Relaxed point defects in NbMo3Si4Co4 (P1)

Each is one defect in a periodic cell, named by the atoms that it adds and removes. Nearby atoms may have rearranged, and its site needn't be the most stable one. Unless it was free, the lattice is the bulk crystal's, which may come from another functional.

One Nb vacancy (Co32Mo24Nb7Si32, net moment 2 μB), relaxed in r2SCAN:
95
Lattice="0.0023 -8.1796 7.6102 0.0234 -8.1865 -7.6176 9.3859 -0.0105 7.601" pbc="T T T"
Co 1.154 -8.886 -5.711
Mo 2.342 -6.836 -4.325
Si 0.086 -8.199 -3.805
Mo 2.349 -9.55 -3.312
Si 1.066 -11.524 -1.923
Co 4.615 -9.552 -1.927
Co 1.129 -7.464 -1.926
Co 5.798 -7.481 -1.92
Si 3.4 -7.419 -1.935
Co 2.286 -5.422 -1.947
Si 1.052 -3.301 -1.921
Mo 2.354 -9.532 -0.534
Mo 7.043 -9.538 -0.535
Mo 4.701 -5.436 -0.533
Si 2.397 -12.373 -0.041
Si 0.065 -8.194 -0.012
Si 4.761 -8.206 -0.014
Si 2.402 -4.1 -0.015
Nb 4.665 -10.94 0.495
Nb 2.342 -6.829 0.505
Nb 7.05 -6.826 0.495
Si 1.044 -13.061 1.9
Co 3.438 -13.061 1.885
Si 5.73 -13.06 1.912
Co 2.263 -10.975 1.881
Co 6.959 -10.966 1.899
Si 3.382 -8.973 1.909
Si 8.08 -8.964 1.881
Co 1.126 -8.908 1.895
Co 5.809 -8.923 1.893
Co 4.62 -6.868 1.898
Co 9.35 -6.874 1.911
Si 1.023 -4.865 1.906
Si 5.727 -4.872 1.914
Co 3.465 -4.822 1.881
Co 2.256 -2.779 1.931
Mo 4.686 -10.931 3.334
Mo 9.389 -10.934 3.321
Mo 2.329 -6.826 3.343
Mo 7.045 -6.844 3.329
Mo 4.667 -2.761 3.35
Si 2.435 -12.262 3.786
Si 7.145 -12.278 3.787
Si 0.098 -8.162 3.801
Si 4.772 -8.181 3.8
Si 2.413 -4.158 3.817
Si 7.136 -4.091 3.796
Mo 4.697 -13.62 4.306
Mo 2.34 -9.505 4.309
Mo 7.033 -9.541 4.29
Mo 4.684 -5.471 4.296
Mo 9.378 -5.445 4.297
Co 6.98 -13.617 5.681
Co 8.162 -11.566 5.698
Co 3.462 -11.543 5.701
Si 5.746 -11.486 5.684
Co 4.599 -9.483 5.697
Co 9.325 -9.529 5.681
Co 5.825 -7.467 5.707
Si 8.093 -7.413 5.684
Co 1.165 -7.336 5.716
Si 3.383 -7.28 5.72
Co 6.962 -5.405 5.692
Co 3.402 -3.454 5.705
Si 5.715 -3.353 5.688
Co 8.166 -3.352 5.7
Mo 9.401 -13.651 7.069
Mo 2.336 -9.508 7.088
Mo 7.043 -9.533 7.086
Mo 4.677 -5.464 7.133
Mo 9.39 -5.433 7.072
Si 7.105 -12.29 7.597
Si 4.758 -8.198 7.604
Si 0.151 -8.109 7.622
Si 7.096 -4.094 7.598
Nb 4.675 -10.909 8.119
Nb 9.385 -10.938 8.114
Co 2.35 -6.8 8.089
Nb 7.022 -6.825 8.117
Nb 9.375 -2.72 8.108
Co 8.165 -13.007 9.513
Co 6.957 -10.963 9.513
Si 3.369 -8.951 9.512
Si 8.068 -8.965 9.522
Co 5.801 -8.918 9.512
Co 4.55 -6.88 9.502
Co 9.297 -6.874 9.496
Co 8.147 -4.819 9.489
Mo 7.026 -6.819 10.946
Mo 9.383 -10.914 10.953
Si 4.774 -8.201 11.403
Mo 7.025 -9.532 11.915
Mo 9.362 -5.447 11.891
Co 9.331 -9.454 13.311
Si 8.067 -7.432 13.305

One Mo vacancy (Co32Mo23Nb8Si32, net moment 0.3 μB), relaxed in r2SCAN:
95
Lattice="0.0023 -8.1796 7.6102 0.0234 -8.1865 -7.6176 9.3859 -0.0105 7.601" pbc="T T T"
Co 1.12 -8.92 -5.717
Mo 2.363 -6.819 -4.268
Si 0.104 -8.191 -3.817
Mo 2.348 -9.539 -3.314
Si 1.046 -11.531 -1.929
Co 4.654 -9.48 -1.935
Co 1.11 -7.478 -1.907
Si 3.393 -7.427 -1.927
Co 5.817 -7.344 -1.902
Co 2.298 -5.44 -1.905
Si 1.05 -3.31 -1.914
Mo 2.36 -9.519 -0.53
Mo 7.047 -9.523 -0.539
Co 4.735 -5.38 -0.479
Si 2.418 -12.287 -0.012
Si 0.069 -8.196 -0.008
Si 4.756 -8.203 -0.012
Si 2.427 -4.118 -0.019
Nb 4.697 -10.925 0.499
Nb 2.363 -6.807 0.513
Nb 6.998 -6.84 0.487
Si 1.03 -13.053 1.909
Si 5.733 -13.059 1.916
Co 3.475 -13.004 1.9
Co 2.262 -10.966 1.9
Co 6.962 -10.98 1.925
Si 3.384 -8.976 1.915
Si 8.077 -8.975 1.903
Co 1.125 -8.909 1.896
Co 5.82 -8.917 1.894
Co 4.604 -6.877 1.895
Co 9.303 -6.881 1.89
Si 1.03 -4.858 1.911
Si 5.71 -4.88 1.909
Co 3.457 -4.823 1.891
Co 2.256 -2.778 1.903
Mo 4.691 -10.924 3.331
Mo 9.372 -10.948 3.334
Mo 2.334 -6.836 3.345
Mo 7.037 -6.842 3.33
Mo 4.682 -2.743 3.337
Si 7.125 -12.364 3.819
Si 2.437 -12.278 3.794
Si 0.079 -8.181 3.805
Si 4.787 -8.186 3.793
Si 2.443 -4.092 3.796
Si 7.131 -4.095 3.79
Mo 4.683 -13.656 4.323
Mo 2.342 -9.538 4.301
Mo 7.041 -9.542 4.294
Mo 0.005 -5.462 4.283
Mo 9.387 -5.452 4.298
Mo 4.688 -5.444 4.305
Co 3.491 -11.581 5.693
Co 8.116 -11.628 5.683
Si 5.764 -11.502 5.681
Co 9.312 -9.551 5.678
Co 4.627 -9.518 5.679
Co 1.138 -7.467 5.709
Co 5.813 -7.468 5.703
Si 3.401 -7.409 5.689
Si 8.092 -7.425 5.681
Co 2.275 -5.407 5.688
Co 6.972 -5.426 5.68
Co 3.467 -3.356 5.711
Co 8.155 -3.372 5.7
Si 5.742 -3.316 5.684
Mo 9.395 -13.647 7.084
Mo 2.349 -9.532 7.086
Mo 7.041 -9.538 7.074
Mo 4.69 -5.434 7.086
Mo 9.386 -5.442 7.076
Si 7.1 -12.325 7.567
Si 0.035 -8.183 7.596
Si 4.748 -8.201 7.599
Si 7.089 -4.106 7.599
Nb 4.674 -10.933 8.113
Nb 9.369 -10.935 8.098
Nb 2.321 -6.827 8.122
Nb 7.03 -6.835 8.117
Nb 9.366 -2.739 8.11
Co 8.15 -13.016 9.506
Co 6.946 -10.975 9.491
Si 3.365 -8.958 9.524
Si 8.07 -8.976 9.514
Co 5.802 -8.917 9.497
Co 4.606 -6.866 9.517
Co 9.32 -6.871 9.503
Co 8.154 -4.832 9.494
Mo 9.383 -10.928 10.941
Mo 7.022 -6.842 10.939
Si 4.781 -8.186 11.402
Mo 7.029 -9.516 11.913
Co 9.299 -9.497 13.291
Si 8.069 -7.271 13.286

One Co vacancy (Co31Mo24Nb8Si32, net moment 1.1 μB), relaxed in r2SCAN:
95
Lattice="0.0023 -8.1796 7.6102 0.0234 -8.1865 -7.6176 9.3859 -0.0105 7.601" pbc="T T T"
Co 1.134 -8.912 -5.716
Mo 2.341 -6.833 -4.274
Si 0.107 -8.173 -3.817
Mo 2.355 -9.522 -3.306
Si 1.068 -11.496 -1.926
Co 4.627 -9.5 -1.929
Co 5.849 -7.476 -1.913
Co 1.162 -7.382 -1.908
Si 3.407 -7.276 -1.929
Si 1.049 -3.348 -1.921
Mo 2.355 -9.518 -0.534
Mo 7.052 -9.535 -0.533
Mo 4.71 -5.458 -0.519
Si 2.416 -12.283 -0.013
Si 0.066 -8.178 -0.006
Si 4.749 -8.195 -0.021
Si 2.387 -4.161 -0.028
Nb 4.693 -10.923 0.503
Nb 2.335 -6.833 0.508
Nb 7.033 -6.838 0.501
Si 5.741 -13.057 1.909
Si 1.037 -13.05 1.909
Co 3.481 -13.008 1.878
Co 2.266 -10.97 1.926
Co 6.967 -10.965 1.899
Si 3.382 -8.97 1.914
Si 8.077 -8.968 1.908
Co 1.124 -8.909 1.896
Co 5.811 -8.923 1.892
Co 4.621 -6.87 1.907
Co 9.312 -6.878 1.883
Si 1.024 -4.868 1.922
Si 5.724 -4.874 1.91
Co 3.463 -4.827 1.909
Co 2.253 -2.783 1.895
Mo 4.675 -10.939 3.343
Mo 9.394 -10.93 3.332
Mo 2.343 -6.84 3.341
Mo 7.052 -6.828 3.339
Mo 4.681 -2.744 3.338
Si 2.429 -12.345 3.814
Si 7.148 -12.276 3.79
Si 0.094 -8.188 3.801
Si 4.793 -8.196 3.793
Si 2.434 -4.088 3.798
Si 7.131 -4.102 3.792
Mo 4.711 -13.648 4.277
Mo 2.339 -9.544 4.307
Mo 7.038 -9.539 4.299
Mo 9.383 -5.453 4.287
Mo 4.682 -5.448 4.302
Co 6.989 -13.598 5.676
Co 3.425 -11.635 5.696
Si 5.738 -11.532 5.681
Co 8.179 -11.548 5.698
Co 4.609 -9.55 5.685
Co 9.342 -9.485 5.679
Co 1.117 -7.465 5.708
Co 5.8 -7.486 5.701
Si 3.394 -7.415 5.687
Si 8.085 -7.415 5.682
Co 2.269 -5.416 5.688
Co 6.951 -5.431 5.681
Co 3.46 -3.369 5.707
Co 8.142 -3.379 5.699
Si 5.736 -3.314 5.686
Mo 9.399 -13.624 7.072
Mo 2.343 -9.532 7.079
Mo 7.041 -9.53 7.078
Mo 4.687 -5.438 7.084
Mo 9.388 -5.441 7.09
Si 7.105 -12.286 7.594
Si 0.051 -8.195 7.604
Si 4.751 -8.206 7.6
Si 7.093 -4.111 7.598
Nb 4.665 -10.932 8.108
Nb 9.382 -10.921 8.107
Nb 2.329 -6.829 8.123
Nb 7.031 -6.824 8.112
Nb 9.363 -2.748 8.117
Co 8.16 -13.006 9.491
Co 6.954 -10.962 9.513
Si 3.373 -8.967 9.524
Si 8.066 -8.966 9.517
Co 5.8 -8.919 9.506
Co 4.608 -6.868 9.513
Co 9.302 -6.875 9.524
Co 8.144 -4.825 9.516
Mo 9.372 -10.934 10.939
Mo 7.025 -6.841 10.944
Si 4.766 -8.182 11.414
Mo 7.026 -9.537 11.906
Mo 9.374 -5.446 11.911
Co 9.322 -9.532 13.291
Si 8.092 -7.416 13.293

One Si vacancy (Co32Mo24Nb8Si31, net moment 2.6 μB), relaxed in r2SCAN:
95
Lattice="0.0023 -8.1796 7.6102 0.0234 -8.1865 -7.6176 9.3859 -0.0105 7.601" pbc="T T T"
Co 1.126 -8.914 -5.721
Mo 2.347 -6.829 -4.241
Si 0.112 -8.187 -3.816
Si 4.68 -8.129 -3.697
Mo 2.358 -9.527 -3.285
Si 1.064 -11.509 -1.926
Co 4.669 -9.56 -1.924
Co 1.239 -7.48 -1.912
Co 5.883 -7.475 -1.912
Co 2.364 -5.529 -1.931
Si 1.051 -3.31 -1.921
Mo 2.348 -9.533 -0.553
Mo 7.049 -9.534 -0.534
Mo 0.014 -5.434 -0.521
Mo 4.705 -5.419 -0.547
Si 4.662 -8.143 -0.135
Si 2.418 -12.283 -0.012
Si 0.073 -8.188 -0.006
Si 2.407 -4.109 -0.005
Nb 4.697 -10.914 0.497
Nb 2.342 -6.824 0.467
Nb 7.016 -6.841 0.494
Co 5.798 -8.906 1.845
Si 5.733 -13.055 1.912
Si 1.041 -13.05 1.911
Co 3.472 -12.999 1.887
Co 2.268 -10.952 1.909
Co 6.966 -10.958 1.899
Si 3.383 -8.954 1.885
Si 8.071 -8.965 1.904
Co 1.113 -8.91 1.901
Co 4.609 -6.866 1.902
Co 9.316 -6.872 1.897
Si 1.031 -4.872 1.917
Si 5.722 -4.874 1.908
Co 3.458 -4.819 1.904
Co 2.254 -2.771 1.909
Mo 4.69 -10.925 3.333
Mo 9.392 -10.935 3.326
Mo 2.343 -6.838 3.333
Mo 7.047 -6.838 3.337
Mo 4.682 -2.741 3.344
Si 2.447 -12.278 3.788
Si 7.144 -12.278 3.787
Si 0.089 -8.185 3.798
Si 4.791 -8.197 3.782
Si 2.434 -4.089 3.798
Si 7.133 -4.099 3.79
Mo 4.699 -13.617 4.317
Mo 2.34 -9.53 4.3
Mo 7.035 -9.533 4.291
Mo 9.391 -5.451 4.291
Mo 4.687 -5.443 4.3
Co 6.997 -13.594 5.676
Co 3.454 -11.571 5.702
Si 5.752 -11.5 5.682
Co 8.176 -11.549 5.698
Co 4.62 -9.52 5.687
Co 9.33 -9.5 5.679
Co 1.117 -7.462 5.708
Co 5.808 -7.473 5.7
Si 3.399 -7.416 5.687
Si 8.094 -7.424 5.681
Co 2.272 -5.426 5.687
Co 6.975 -5.432 5.681
Co 3.459 -3.389 5.706
Co 8.16 -3.385 5.701
Si 5.744 -3.336 5.687
Mo 9.398 -13.624 7.072
Mo 2.342 -9.522 7.086
Mo 7.037 -9.523 7.084
Mo 4.69 -5.433 7.086
Si 7.101 -12.289 7.597
Si 0.048 -8.19 7.608
Si 4.751 -8.202 7.613
Si 7.094 -4.109 7.601
Nb 4.678 -10.915 8.121
Nb 9.377 -10.925 8.113
Nb 2.33 -6.827 8.126
Nb 7.03 -6.828 8.111
Nb 9.367 -2.747 8.115
Co 8.16 -13.006 9.499
Co 6.953 -10.954 9.513
Si 8.058 -8.961 9.52
Co 4.599 -6.86 9.52
Co 9.302 -6.87 9.514
Co 8.149 -4.822 9.507
Si 3.375 -8.953 9.553
Co 5.783 -8.899 9.56
Mo 9.381 -10.937 10.943
Mo 7.005 -6.841 10.948
Mo 7.017 -9.532 11.908
Mo 9.373 -5.444 11.909
Co 9.312 -9.515 13.291
Si 8.097 -7.412 13.293
